Relaxed crystal structures

Mn3GaH (P4mm), relaxed in r2SCAN:
{"group": "P4mm", "cell": {"a": 3.814, "c": 3.858}, "sites": [["Mn", "1a", 0, 0, 0], ["Mn", "2c", 0.5, 0, 0.4954], ["Ga", "1b", 0.5, 0.5, 0.9838], ["H", "1a", 0, 0, 0.5323]]}

ZrMnGe (Pnma), relaxed in r2SCAN:
{"group": "Pnma", "cell": {"a": 6.646, "b": 3.911, "c": 7.876}, "sites": [["Zr", "4c", 0.0256, 0.25, 0.6756], ["Mn", "4c", 0.1448, 0.25, 0.0607], ["Ge", "4c", 0.268, 0.25, 0.3712]]}

ZrMnGe (P-62m), relaxed in r2SCAN:
{"group": "P-62m", "cell": {"a": 6.838, "c": 3.815}, "sites": [["Zr", "3f", 0.5883, 0, 0], ["Mn", "3g", 0.2485, 0, 0.5], ["Ge", "1a", 0, 0, 0], ["Ge", "2d", "1/3", "2/3", 0.5]]}

ZrMnSi (P-62m), relaxed in r2SCAN:
{"group": "P-62m", "cell": {"a": 6.693, "c": 3.782}, "sites": [["Zr", "3f", 0.5859, 0, 0], ["Mn", "3g", 0.2425, 0, 0.5], ["Si", "1a", 0, 0, 0], ["Si", "2d", "1/3", "2/3", 0.5]]}

ScMn2Ga (Pmmn), relaxed in r2SCAN:
{"group": "Pmmn", "origin": 2, "cell": {"a": 4.128, "b": 7.447, "c": 4.16}, "sites": [["Sc", "2a", 0.25, 0.25, 0.2352], ["Mn", "4e", 0.25, 0.5009, 0.7483], ["Ga", "2b", 0.25, 0.75, 0.2571]]}

ZrMnSn (P-62m), relaxed in r2SCAN:
{"group": "P-62m", "cell": {"a": 7.178, "c": 4.075}, "sites": [["Zr", "3f", 0.5837, 0, 0], ["Mn", "3g", 0.2493, 0, 0.5], ["Sn", "1a", 0, 0, 0], ["Sn", "2d", "1/3", "2/3", 0.5]]}
